Relaxed structures: Fm-3m Rb2TeCl6(100) on 4H SiC(11-20)

2 cells of Rb2TeCl6(100) on 2 of SiC(11-20), with [010] along [0001]; the film is strained by +5.0% and −0.8% in the plane and −1.3% along its normal. The learned potential PET-MAD placed the film on the substrate, for up to three pairs of terminations. DFT then relaxed up to 6 Å on each side of the interface, with the rest of the substrate held and the rest of the film rigid, and the same atoms of each slab alone.

The interface (96 C, 48 Cl, 16 Rb, 96 Si and 8 Te atoms), relaxed in r2SCAN+rVV10:
264
Lattice="0 10.0628 0 -10.6485 0 0 0 0 53.76" pbc="T T F"
C -8.004 1.851 7.193
C -2.679 1.851 7.193
C -7.97 6.88 7.198
C -2.646 6.88 7.198
C -9.747 4.351 7.275
C -4.423 4.351 7.275
C -6.23 9.383 7.276
C -0.906 9.383 7.276
Si -7.798 0.123 7.435
Si -2.474 0.123 7.435
Si -8.181 5.153 7.438
Si -2.856 5.153 7.438
Si -9.568 2.62 7.463
Si -4.244 2.62 7.463
Si -6.407 7.652 7.465
Si -1.083 7.652 7.465
C -5.346 1.866 8.731
C -0.022 1.866 8.731
Si -7.104 2.509 8.684
Si -1.78 2.509 8.684
C -7.098 4.388 8.729
C -1.774 4.388 8.729
Si -5.347 5.022 8.71
Si -0.023 5.022 8.71
C -10.628 6.898 8.732
C -5.304 6.898 8.732
Si -8.872 7.544 8.685
Si -3.547 7.544 8.685
C -8.879 9.423 8.729
C -3.555 9.423 8.729
Si -10.631 10.053 8.712
Si -5.307 10.053 8.712
C -7.984 1.886 10.269
C -2.659 1.886 10.269
Si -9.764 2.518 10.3
Si -4.44 2.518 10.3
C -9.777 4.41 10.281
C -4.453 4.41 10.281
Si -8 5.029 10.296
Si -2.675 5.029 10.296
C -7.991 6.919 10.268
C -2.666 6.919 10.268
Si -6.21 7.549 10.3
Si -0.886 7.549 10.3
C -6.199 9.441 10.284
C -0.874 9.441 10.284
Si -7.976 10.06 10.296
Si -2.652 10.06 10.296
C -5.327 1.882 11.82
C -0.003 1.882 11.82
Si -7.102 2.513 11.814
Si -1.778 2.513 11.814
C -7.101 4.406 11.817
C -1.777 4.406 11.817
Si -5.327 5.027 11.82
Si -0.003 5.027 11.82
C -10.647 6.913 11.82
C -5.323 6.913 11.82
Si -8.872 7.545 11.814
Si -3.548 7.545 11.814
C -8.872 9.437 11.818
C -3.548 9.437 11.818
Si -10.646 10.059 11.82
Si -5.322 10.059 11.82
C -7.986 1.884 13.354
C -2.662 1.884 13.354
Si -9.761 2.515 13.354
Si -4.437 2.515 13.354
C -9.761 4.407 13.354
C -4.437 4.407 13.354
Si -7.986 5.03 13.354
Si -2.662 5.03 13.354
C -7.986 6.916 13.354
C -2.662 6.916 13.354
Si -6.212 7.546 13.354
Si -0.887 7.546 13.354
C -6.212 9.438 13.354
C -0.887 9.438 13.354
Si -7.986 10.062 13.354
Si -2.662 10.062 13.354
C -5.324 1.884 14.891
C 0 1.884 14.891
Si -7.099 2.515 14.891
Si -1.775 2.515 14.891
C -7.099 4.407 14.891
C -1.775 4.407 14.891
Si -5.324 5.03 14.891
Si 0 5.03 14.891
C -5.324 6.916 14.891
C 0 6.916 14.891
Si -8.874 7.546 14.891
Si -3.549 7.546 14.891
C -8.874 9.438 14.891
C -3.549 9.438 14.891
Si -5.324 10.062 14.891
Si 0 10.062 14.891
C -7.986 1.884 16.428
C -2.662 1.884 16.428
Si -9.761 2.515 16.428
Si -4.437 2.515 16.428
C -9.761 4.407 16.428
C -4.437 4.407 16.428
Si -7.986 5.03 16.428
Si -2.662 5.03 16.428
C -7.986 6.916 16.428
C -2.662 6.916 16.428
Si -6.212 7.546 16.428
Si -0.887 7.546 16.428
C -6.212 9.438 16.428
C -0.887 9.438 16.428
Si -7.986 10.062 16.428
Si -2.662 10.062 16.428
C -5.324 1.884 17.965
C 0 1.884 17.965
Si -7.099 2.515 17.965
Si -1.775 2.515 17.965
C -7.099 4.407 17.965
C -1.775 4.407 17.965
Si -5.324 5.03 17.965
Si 0 5.03 17.965
C -5.324 6.916 17.965
C 0 6.916 17.965
Si -8.874 7.546 17.965
Si -3.549 7.546 17.965
C -8.874 9.438 17.965
C -3.549 9.438 17.965
Si -5.324 10.062 17.965
Si 0 10.062 17.965
C -7.989 1.882 19.503
C -2.664 1.879 19.497
Si -9.763 2.516 19.512
Si -4.441 2.508 19.51
C -9.764 4.407 19.515
C -4.437 4.403 19.502
Si -7.991 5.026 19.504
Si -2.659 5.028 19.504
C -7.984 6.913 19.501
C -2.662 6.913 19.502
Si -6.21 7.546 19.512
Si -0.884 7.54 19.512
C -6.21 9.438 19.513
C -0.888 9.436 19.505
Si -7.984 10.059 19.502
Si -2.666 10.056 19.506
Si -10.639 0.003 21.032
C -5.323 1.883 21.048
Si -7.097 2.515 21.031
Si -1.768 2.515 21.017
C -7.115 4.407 21.041
C -1.78 4.407 21.034
Si -5.338 5.035 21.021
Si -8.877 7.549 21.025
Si -3.556 7.546 21.03
C -8.858 9.442 21.037
C -3.546 9.434 21.038
C -10.634 1.891 21.057
Si -0.002 5.028 21.065
C -5.337 6.922 21.059
C -0.006 6.917 21.052
Si -5.32 10.057 21.059
C -7.987 1.866 22.607
C -2.687 1.852 22.562
Si -4.441 2.497 22.625
C -9.766 4.396 22.645
C -4.412 4.379 22.566
Si -8.006 5.013 22.62
Si -2.659 5.012 22.608
C -7.974 6.892 22.596
C -2.653 6.892 22.585
Si -0.893 7.527 22.642
C -6.209 9.427 22.637
C -0.915 9.41 22.584
Si -7.968 10.047 22.616
Si -2.671 10.037 22.615
Si -9.752 2.514 22.66
Si -6.211 7.545 22.657
Si -1.579 2.619 23.803
Si -9.131 7.647 23.817
Si -10.504 0.097 23.887
Si -6.872 2.615 23.877
Si -5.459 5.131 23.859
Si -3.715 7.651 23.887
C -8.927 9.368 24.033
Si -5.223 0.069 24.091
C -0.027 1.83 24.126
C -1.762 4.337 24.054
C -7.044 4.357 24.066
Si -0.12 5.095 24.112
C -0.039 6.888 24.149
C -3.573 9.391 24.083
C -5.285 1.872 24.152
C -5.3 6.865 24.155
Cl -9.81 4.413 25.99
Cl -6.22 9.608 26.028
Rb -7.413 6.508 26.541
Rb -3.301 1.842 26.612
Te -0.199 4.438 28.718
Cl -0.313 1.914 28.819
Cl -2.751 4.466 28.758
Cl -0.122 6.929 28.913
Te -5.574 9.448 28.894
Cl -5.615 1.897 29.007
Cl -3.025 9.514 28.96
Cl -8.338 4.382 29.1
Cl -5.478 6.922 29.097
Cl -8.069 9.34 29.065
Cl -0.341 4.391 31.164
Rb -2.815 6.928 31.236
Rb -8.285 1.862 31.296
Rb -2.863 1.936 31.284
Cl -5.509 4.387 31.296
Cl -5.511 9.479 31.313
Cl -0.233 9.455 31.286
Rb -8.241 6.891 31.364
Cl -5.634 1.869 33.809
Cl -0.141 1.91 33.808
Cl -2.975 4.335 33.809
Te -5.545 4.407 33.808
Cl -8.11 4.486 33.807
Cl -5.465 6.941 33.808
Cl -0.309 6.9 33.809
Cl -8.3 9.366 33.809
Te -0.221 9.438 33.808
Cl -2.785 9.518 33.807
Rb -8.211 1.897 36.302
Rb -2.887 1.894 36.319
Cl -5.548 4.41 36.343
Cl -0.222 4.407 36.28
Rb -8.211 6.926 36.319
Rb -2.887 6.928 36.302
Cl -5.547 9.439 36.28
Cl -0.223 9.441 36.343
Cl -5.465 1.91 38.813
Cl -0.309 1.869 38.814
Cl -8.3 4.335 38.814
Te -0.221 4.407 38.813
Cl -2.785 4.486 38.812
Cl -5.634 6.9 38.814
Cl -0.141 6.941 38.813
Te -5.545 9.438 38.813
Cl -2.975 9.366 38.814
Cl -8.11 9.518 38.812
Rb -8.213 1.893 41.289
Rb -2.889 6.924 41.289
Rb -2.884 1.891 41.363
Cl -5.547 4.406 41.384
Cl -0.225 4.408 41.361
Rb -8.208 6.923 41.363
Cl -5.549 9.44 41.361
Cl -0.223 9.437 41.384
Cl -5.652 1.855 43.838
Cl -0.116 1.921 43.834
Cl -8.109 4.448 43.807
Cl -2.988 4.363 43.805
Cl -0.328 6.886 43.838
Cl -5.441 6.953 43.834
Cl -8.312 9.395 43.805
Cl -2.785 9.48 43.807
Te -5.548 4.406 43.915
Te -0.223 9.438 43.915
Rb -8.208 1.893 45.87
Rb -2.884 6.925 45.87
Cl -5.549 4.413 46.506
Cl -0.224 9.445 46.506

The strained slab of Fm-3m Rb2TeCl6(100) alone (48 Cl, 16 Rb and 8 Te atoms), relaxed in r2SCAN+rVV10:
72
Lattice="0 10.0628 0 -10.6485 0 0 0 0 33.6" pbc="T T F"
Cl -0.204 4.417 6.606
Cl -5.552 9.428 6.604
Rb -2.884 1.88 7.235
Rb -8.204 6.912 7.239
Te -0.219 4.398 9.195
Te -5.545 9.428 9.197
Cl -0.322 1.845 9.267
Cl -5.441 1.913 9.275
Cl -8.31 4.356 9.314
Cl -2.78 4.438 9.296
Cl -5.647 6.878 9.28
Cl -0.114 6.943 9.284
Cl -2.985 9.384 9.303
Cl -8.105 9.467 9.31
Rb -8.198 1.881 11.746
Cl -0.225 4.391 11.729
Rb -2.886 6.915 11.739
Cl -5.541 9.429 11.727
Rb -2.869 1.886 11.821
Cl -5.543 4.394 11.754
Rb -8.216 6.914 11.828
Cl -0.222 9.43 11.754
Cl -5.632 1.858 14.299
Cl -0.139 1.899 14.298
Cl -2.974 4.324 14.299
Te -5.543 4.396 14.298
Cl -8.108 4.475 14.297
Cl -5.463 6.93 14.298
Cl -0.308 6.889 14.299
Cl -8.298 9.355 14.299
Te -0.219 9.427 14.298
Cl -2.784 9.506 14.297
Rb -8.209 1.886 16.792
Rb -2.885 1.883 16.809
Cl -5.546 4.399 16.833
Cl -0.221 4.396 16.77
Rb -8.209 6.914 16.809
Rb -2.885 6.917 16.792
Cl -5.545 9.428 16.77
Cl -0.222 9.43 16.833
Cl -5.463 1.899 19.303
Cl -0.308 1.858 19.304
Cl -8.298 4.324 19.304
Te -0.219 4.396 19.303
Cl -2.784 4.475 19.302
Cl -5.632 6.889 19.304
Cl -0.139 6.93 19.303
Te -5.543 9.427 19.303
Cl -2.974 9.355 19.304
Cl -8.108 9.506 19.302
Rb -8.212 1.882 21.779
Rb -2.887 6.913 21.779
Rb -2.882 1.88 21.853
Cl -5.545 4.394 21.874
Cl -0.223 4.397 21.851
Rb -8.206 6.912 21.853
Cl -5.547 9.428 21.851
Cl -0.221 9.426 21.874
Cl -5.65 1.843 24.328
Cl -0.114 1.91 24.324
Cl -8.107 4.437 24.297
Cl -2.986 4.352 24.295
Cl -5.439 6.942 24.324
Cl -0.326 6.875 24.328
Cl -8.31 9.384 24.295
Cl -2.783 9.469 24.297
Te -5.546 4.395 24.405
Te -0.221 9.427 24.405
Rb -8.207 1.882 26.36
Rb -2.882 6.913 26.36
Cl -5.547 4.402 26.996
Cl -0.222 9.434 26.996
